Relaxed structures: P63/mmc V2AlC(0001) on P63/mmc AuSn(0001)

9 cells of V2AlC(0001) on 4 of AuSn(0001), with [1-210] along [11-20]; the film is strained by +0.3% and +0.3% in the plane and −0.2% along its normal. The learned potential PET-MAD placed the film on the substrate, for up to three pairs of terminations. DFT then relaxed up to 6 Å on each side of the interface, with the rest of the substrate held and the rest of the film rigid, and the same atoms of each slab alone.

The interface (18 Al, 20 Au, 18 C, 20 Sn and 36 V atoms), relaxed in r2SCAN+rVV10:
112
Lattice="8.6686 0 0 -4.3343 7.5072 0 0 0 38.4" pbc="T T F"
Sn 2.16 1.251 6.586
Sn 6.495 1.251 6.586
Sn -0.007 5.005 6.586
Sn 4.328 5.005 6.586
Au 4.328 0 7.771
Au 8.662 0 7.771
Au 2.161 3.754 7.771
Au 6.495 3.754 7.771
Sn -0.003 2.502 9.22
Sn 4.331 2.502 9.22
Sn -2.17 6.256 9.22
Sn 2.164 6.256 9.22
Au 4.332 0 10.649
Au 8.666 0 10.649
Au 2.165 3.753 10.649
Au 6.499 3.753 10.649
Sn 2.167 1.251 12.058
Sn 6.501 1.251 12.058
Sn 0 5.005 12.058
Sn 4.334 5.005 12.058
Au 0 0 13.454
Au 4.334 0 13.454
Au -2.167 3.754 13.454
Au 2.167 3.754 13.454
Sn 2.131 6.324 14.709
Sn -0.054 2.435 14.879
Sn 4.215 2.453 14.947
Sn -2.187 6.293 14.996
Au 1.9 3.944 16.126
Au 6.448 3.53 16.186
Au 4.523 0.008 16.333
Au 4.106 7.447 16.296
Sn 4.24 4.775 17.481
Sn -0.371 2.098 18.279
Sn 0.421 5.468 18.279
Au 6.462 0.102 18.583
Sn 3.404 0.977 18.556
Au 2.228 3.429 18.726
Au -3.365 6.993 18.725
Au -2.069 4.293 18.768
V 7.951 0.159 20.827
V 6.529 2.577 20.814
V 2.141 5.14 20.841
V 5.07 5.137 20.821
V 2.208 0.123 20.908
V 5.039 0.122 20.852
V 0.758 2.625 20.855
V 3.612 2.611 20.866
V -0.698 5.14 20.857
C 6.511 0.948 21.938
C 0.745 0.968 21.931
C -0.708 3.45 21.902
C 5.077 3.453 21.88
C -2.156 5.952 21.922
C 3.611 5.974 21.882
C 3.635 0.97 21.99
C 2.186 3.474 21.952
C 0.74 5.971 21.956
V -2.157 4.284 23.028
V 3.641 4.306 23.039
V -3.608 6.792 23.039
V 2.194 6.798 23.048
V -0.707 1.793 23.055
V 2.176 1.802 23.079
V 5.089 1.806 23.057
V 0.73 4.291 23.06
V -0.708 6.786 23.077
Al 2.179 0.126 25.211
Al 5.068 0.126 25.211
Al 7.958 0.126 25.211
Al 0.734 2.629 25.211
Al 3.624 2.629 25.211
Al 6.513 2.629 25.211
Al -0.711 5.131 25.211
Al 2.179 5.131 25.211
Al 5.068 5.131 25.211
V -0.713 1.796 27.356
V 2.177 1.796 27.356
V 5.066 1.796 27.356
V -2.158 4.298 27.356
V 0.732 4.298 27.356
V 3.622 4.298 27.356
V -3.602 6.801 27.356
V -0.713 6.801 27.356
V 2.177 6.801 27.356
C 0.731 0.962 28.484
C 3.621 0.962 28.484
C 6.51 0.962 28.484
C -0.714 3.464 28.484
C 2.176 3.464 28.484
C 5.065 3.464 28.484
C -2.159 5.967 28.484
C 0.731 5.967 28.484
C 3.621 5.967 28.484
V 2.178 0.128 29.604
V 5.067 0.128 29.604
V 7.957 0.128 29.604
V 0.733 2.63 29.604
V 3.622 2.63 29.604
V 6.512 2.63 29.604
V -0.712 5.132 29.604
V 2.178 5.132 29.604
V 5.067 5.132 29.604
Al -0.714 1.798 31.806
Al 2.176 1.798 31.806
Al 5.065 1.798 31.806
Al -2.159 4.3 31.806
Al 0.731 4.3 31.806
Al 3.621 4.3 31.806
Al -3.603 6.803 31.806
Al -0.714 6.803 31.806
Al 2.176 6.803 31.806

The strained slab of P63/mmc V2AlC(0001) alone (18 Al, 18 C and 36 V atoms), relaxed in r2SCAN+rVV10:
72
Lattice="8.6686 0 0 -4.3343 7.5072 0 0 0 24" pbc="T T F"
V 2.125 0.095 6.521
V 5.014 0.095 6.521
V 7.904 0.095 6.521
V 0.68 2.597 6.521
V 3.57 2.597 6.521
V 6.459 2.597 6.521
V -0.765 5.1 6.521
V 2.125 5.1 6.521
V 5.014 5.1 6.521
C 0.687 0.925 7.556
C 3.577 0.925 7.556
C 6.466 0.925 7.556
C -0.758 3.427 7.556
C 2.132 3.427 7.556
C 5.021 3.427 7.556
C -2.202 5.93 7.556
C 0.687 5.93 7.556
C 3.577 5.93 7.556
V -0.757 1.759 8.703
V 2.133 1.759 8.703
V 5.022 1.759 8.703
V -2.201 4.261 8.703
V 0.688 4.261 8.703
V 3.578 4.261 8.703
V -3.646 6.764 8.703
V -0.757 6.764 8.703
V 2.133 6.764 8.703
Al 2.128 0.093 10.871
Al 5.018 0.093 10.871
Al 7.907 0.093 10.871
Al 0.683 2.596 10.871
Al 3.573 2.596 10.871
Al 6.463 2.596 10.871
Al -0.761 5.098 10.871
Al 2.128 5.098 10.871
Al 5.018 5.098 10.871
V -0.763 1.763 13.016
V 2.126 1.763 13.016
V 5.016 1.763 13.016
V -2.208 4.265 13.016
V 0.681 4.265 13.016
V 3.571 4.265 13.016
V -3.653 6.768 13.016
V -0.763 6.768 13.016
V 2.126 6.768 13.016
C 0.68 0.929 14.144
C 3.57 0.929 14.144
C 6.46 0.929 14.144
C -0.764 3.431 14.144
C 2.125 3.431 14.144
C 5.015 3.431 14.144
C -2.209 5.934 14.144
C 0.68 5.934 14.144
C 3.57 5.934 14.144
V 2.127 0.095 15.264
V 5.016 0.095 15.264
V 7.906 0.095 15.264
V 0.682 2.597 15.264
V 3.572 2.597 15.264
V 6.461 2.597 15.264
V -0.763 5.099 15.264
V 2.127 5.099 15.264
V 5.016 5.099 15.264
Al -0.764 1.765 17.466
Al 2.125 1.765 17.466
Al 5.015 1.765 17.466
Al -2.209 4.267 17.466
Al 0.681 4.267 17.466
Al 3.57 4.267 17.466
Al -3.654 6.77 17.466
Al -0.764 6.77 17.466
Al 2.125 6.77 17.466

The interface (18 Al, 20 Au, 18 C, 20 Sn and 36 V atoms), relaxed in r2SCAN+rVV10:
112
Lattice="8.6686 0 0 -4.3343 7.5072 0 0 0 40.32" pbc="T T F"
Au 2.161 3.743 7.345
Au 6.495 3.743 7.345
Au -0.006 7.496 7.345
Au 4.328 7.496 7.345
Sn 2.162 1.244 8.517
Sn 6.497 1.244 8.517
Sn -0.005 4.998 8.517
Sn 4.33 4.998 8.517
Au 0.003 0.003 10.155
Au 4.337 0.003 10.155
Au -2.165 3.757 10.155
Au 2.17 3.757 10.155
Sn 0.002 2.504 11.513
Sn 4.337 2.504 11.513
Sn -2.165 6.258 11.513
Sn 2.169 6.258 11.513
Au 0 0 12.954
Au 4.334 0 12.954
Au -2.167 3.754 12.954
Au 2.167 3.754 12.954
Sn 2.167 1.251 14.35
Sn 6.501 1.251 14.35
Sn 0 5.005 14.35
Sn 4.334 5.005 14.35
Au 4.324 0.021 15.609
Au -2.069 3.694 15.794
Au -0.01 0.032 15.861
Au 2.128 3.736 15.858
Sn 2.131 6.266 16.984
Sn -0.007 2.5 17.183
Sn 4.37 2.857 17.232
Sn -2.494 6.016 17.258
Au 4.127 0.086 18.186
Au -0.366 0.998 19.701
Au 1.109 3.533 19.7
Au 5.31 4.425 19.748
Sn 2.908 5.806 19.721
Sn 2.318 1.137 19.778
Sn 5.711 1.596 19.767
Sn -0.704 5.475 19.771
V 3.954 0.196 21.917
V 1.04 0.174 22.015
V 6.876 0.2 21.987
V -0.407 2.715 21.992
V 2.517 2.732 22.015
V 1.078 5.171 21.988
V 5.385 2.775 22.094
V -1.897 5.176 22.095
V 4.003 5.173 22.103
C 1.067 6.869 23.034
C 1.058 1.869 23.052
C 3.949 1.856 23.076
C 6.833 1.871 23.093
C -0.39 4.374 23.093
C 2.51 4.381 23.122
C -1.82 6.879 23.076
C 3.942 6.862 23.122
C 5.385 4.376 23.25
V -0.38 1.044 24.216
V 2.507 1.033 24.204
V 5.392 1.014 24.202
V 1.054 3.526 24.217
V -0.369 6.05 24.202
V 2.482 6.052 24.22
V -1.805 3.522 24.254
V 3.925 3.516 24.261
V -3.269 6.07 24.261
Al 1.062 0.198 26.386
Al 3.952 0.198 26.386
Al 6.841 0.198 26.386
Al -0.383 2.7 26.386
Al 2.507 2.7 26.386
Al 5.396 2.7 26.386
Al -1.827 5.202 26.386
Al 1.062 5.202 26.386
Al 3.952 5.202 26.386
V -0.382 1.034 28.532
V 2.507 1.034 28.532
V 5.397 1.034 28.532
V -1.827 3.537 28.532
V 1.062 3.537 28.532
V 3.952 3.537 28.532
V -3.272 6.039 28.532
V -0.382 6.039 28.532
V 2.507 6.039 28.532
C 1.062 1.869 29.659
C 3.952 1.869 29.659
C 6.841 1.869 29.659
C -0.383 4.372 29.659
C 2.507 4.372 29.659
C 5.396 4.372 29.659
C -1.827 6.874 29.659
C 1.062 6.874 29.659
C 3.952 6.874 29.659
V 1.063 0.2 30.779
V 3.952 0.2 30.779
V 6.842 0.2 30.779
V -0.382 2.702 30.779
V 2.507 2.702 30.779
V 5.397 2.702 30.779
V -1.827 5.204 30.779
V 1.063 5.204 30.779
V 3.952 5.204 30.779
Al -0.381 1.036 32.981
Al 2.508 1.036 32.981
Al 5.398 1.036 32.981
Al -1.826 3.538 32.981
Al 1.064 3.538 32.981
Al 3.953 3.538 32.981
Al -3.271 6.041 32.981
Al -0.381 6.041 32.981
Al 2.508 6.041 32.981

The interface (18 Al, 20 Au, 18 C, 20 Sn and 36 V atoms), relaxed in r2SCAN+rVV10:
112
Lattice="8.6686 0 0 -4.3343 7.5072 0 0 0 38.4" pbc="T T F"
Sn 2.16 1.251 6.578
Sn 6.495 1.251 6.578
Sn -0.007 5.005 6.578
Sn 4.328 5.005 6.578
Au 4.328 0 7.763
Au 8.662 0 7.763
Au 2.161 3.754 7.763
Au 6.495 3.754 7.763
Sn -0.003 2.502 9.211
Sn 4.331 2.502 9.211
Sn -2.17 6.256 9.211
Sn 2.164 6.256 9.211
Au 4.332 0 10.641
Au 8.666 0 10.641
Au 2.165 3.753 10.641
Au 6.499 3.753 10.641
Sn 2.167 1.251 12.05
Sn 6.501 1.251 12.05
Sn 0 5.005 12.05
Sn 4.334 5.005 12.05
Au 0 0 13.446
Au 4.334 0 13.446
Au -2.167 3.754 13.446
Au 2.167 3.754 13.446
Sn -0.062 2.487 14.86
Sn 4.359 2.485 14.865
Sn -2.195 6.269 14.865
Sn 2.148 6.313 14.859
Au 2.174 3.744 16.151
Au 4.441 0.047 16.316
Au 8.561 0.057 16.321
Au 6.51 3.63 16.318
Sn 2.189 1.302 17.431
Sn 0.08 4.954 17.422
Sn 4.297 4.952 17.432
Sn 6.515 1.237 17.995
Au 2.18 3.741 18.953
Au -2.147 4.408 19.042
Au -3.737 7.158 19.037
Au -0.557 7.158 19.041
Al 0.763 2.934 20.944
Al 3.584 2.931 20.94
Al 2.171 5.373 20.944
Al 2.178 0.441 20.965
Al 5.104 0.424 20.97
Al 7.924 0.425 20.965
Al 6.515 2.868 20.97
Al -0.687 5.398 20.975
Al 5.037 5.394 20.966
V -0.705 2.072 23.066
V 2.182 2.069 23.069
V 5.067 2.075 23.065
V -2.155 4.583 23.126
V 0.731 4.578 23.072
V 3.629 4.576 23.069
V -3.591 7.073 23.122
V -0.716 7.075 23.126
V 2.183 7.075 23.066
C 0.73 1.244 24.2
C 3.622 1.246 24.2
C 6.51 1.242 24.185
C -0.711 3.741 24.2
C 2.176 3.744 24.19
C 5.062 3.741 24.201
C -2.159 6.246 24.233
C 0.735 6.245 24.2
C 3.618 6.246 24.2
V 2.173 0.417 25.332
V 5.068 0.414 25.321
V 7.943 0.414 25.319
V 0.728 2.913 25.314
V 3.618 2.911 25.316
V 6.506 2.904 25.321
V -0.71 5.41 25.333
V 2.171 5.413 25.314
V 5.055 5.41 25.332
Al -0.716 2.076 27.467
Al 2.174 2.076 27.467
Al 5.063 2.076 27.467
Al -2.16 4.579 27.467
Al 0.729 4.579 27.467
Al 3.619 4.579 27.467
Al -3.605 7.081 27.467
Al -0.716 7.081 27.467
Al 2.174 7.081 27.467
V 2.176 0.41 29.616
V 5.065 0.41 29.616
V 7.955 0.41 29.616
V 0.731 2.912 29.616
V 3.62 2.912 29.616
V 6.51 2.912 29.616
V -0.714 5.415 29.616
V 2.176 5.415 29.616
V 5.065 5.415 29.616
C 0.73 1.242 30.746
C 3.619 1.242 30.746
C 6.509 1.242 30.746
C -0.715 3.744 30.746
C 2.175 3.744 30.746
C 5.064 3.744 30.746
C -2.16 6.247 30.746
C 0.73 6.247 30.746
C 3.619 6.247 30.746
V -0.715 2.075 31.804
V 2.175 2.075 31.804
V 5.064 2.075 31.804
V -2.16 4.577 31.804
V 0.73 4.577 31.804
V 3.619 4.577 31.804
V -3.604 7.079 31.804
V -0.715 7.079 31.804
V 2.175 7.079 31.804

The strained slab of P63/mmc V2AlC(0001) alone (18 Al, 18 C and 36 V atoms), relaxed in r2SCAN+rVV10:
72
Lattice="8.6686 0 0 -4.3343 7.5072 0 0 0 24" pbc="T T F"
Al 2.154 0.417 6.606
Al 5.043 0.417 6.606
Al 7.933 0.417 6.606
Al 0.709 2.919 6.606
Al 3.598 2.919 6.606
Al 6.488 2.919 6.606
Al -0.736 5.421 6.606
Al 2.153 5.421 6.606
Al 5.043 5.421 6.606
V -0.725 2.078 8.751
V 2.165 2.078 8.751
V 5.054 2.078 8.751
V -2.17 4.581 8.751
V 0.72 4.581 8.751
V 3.609 4.581 8.751
V -3.614 7.083 8.751
V -0.725 7.083 8.751
V 2.165 7.083 8.751
C 0.715 1.247 9.867
C 3.605 1.247 9.867
C 6.495 1.247 9.867
C -0.729 3.749 9.867
C 2.16 3.749 9.867
C 5.05 3.749 9.867
C -2.174 6.251 9.867
C 0.715 6.251 9.867
C 3.605 6.251 9.867
V 2.157 0.414 10.985
V 5.046 0.414 10.985
V 7.936 0.414 10.985
V 0.712 2.917 10.985
V 3.602 2.917 10.985
V 6.491 2.917 10.985
V -0.733 5.419 10.985
V 2.157 5.419 10.985
V 5.046 5.419 10.985
Al -0.732 2.081 13.128
Al 2.158 2.081 13.128
Al 5.048 2.081 13.128
Al -2.176 4.584 13.128
Al 0.713 4.584 13.128
Al 3.603 4.584 13.128
Al -3.621 7.086 13.128
Al -0.732 7.086 13.128
Al 2.158 7.086 13.128
V 2.16 0.415 15.277
V 5.049 0.415 15.277
V 7.939 0.415 15.277
V 0.715 2.917 15.277
V 3.605 2.917 15.277
V 6.494 2.917 15.277
V -0.73 5.42 15.277
V 2.16 5.42 15.277
V 5.049 5.42 15.277
C 0.714 1.247 16.407
C 3.604 1.247 16.407
C 6.493 1.247 16.407
C -0.731 3.75 16.407
C 2.159 3.75 16.407
C 5.048 3.75 16.407
C -2.176 6.252 16.407
C 0.714 6.252 16.407
C 3.604 6.252 16.407
V -0.731 2.08 17.465
V 2.159 2.08 17.465
V 5.048 2.08 17.465
V -2.175 4.582 17.465
V 0.714 4.582 17.465
V 3.604 4.582 17.465
V -3.62 7.085 17.465
V -0.731 7.085 17.465
V 2.159 7.085 17.465
